Relaxed crystal structures

LaAuSn (F-43m), no spin, relaxed in PBE:
{"group": "F-43m", "cell": {"a": 6.999}, "sites": [["La", "4a", 0, 0, 0], ["Sn", "4b", 0.5, 0.5, 0.5], ["Au", "4c", 0.25, 0.25, 0.25]]}

LaAuIn (P63/mmc), no spin, relaxed in PBE:
{"group": "P6_3/mmc", "cell": {"a": 4.911, "c": 7.516}, "sites": [["La", "2a", 0, 0, 0], ["Au", "2c", "1/3", "2/3", 0.25], ["In", "2d", "1/3", "2/3", 0.75]]}

ZrPtSn (P63mc), relaxed in PBE:
{"group": "P6_3mc", "cell": {"a": 4.528, "c": 7.028}, "sites": [["Zr", "2a", 0, 0, 0], ["Pt", "2b", "1/3", "2/3", 0.3549], ["Sn", "2b", "1/3", "2/3", 0.7449]]}
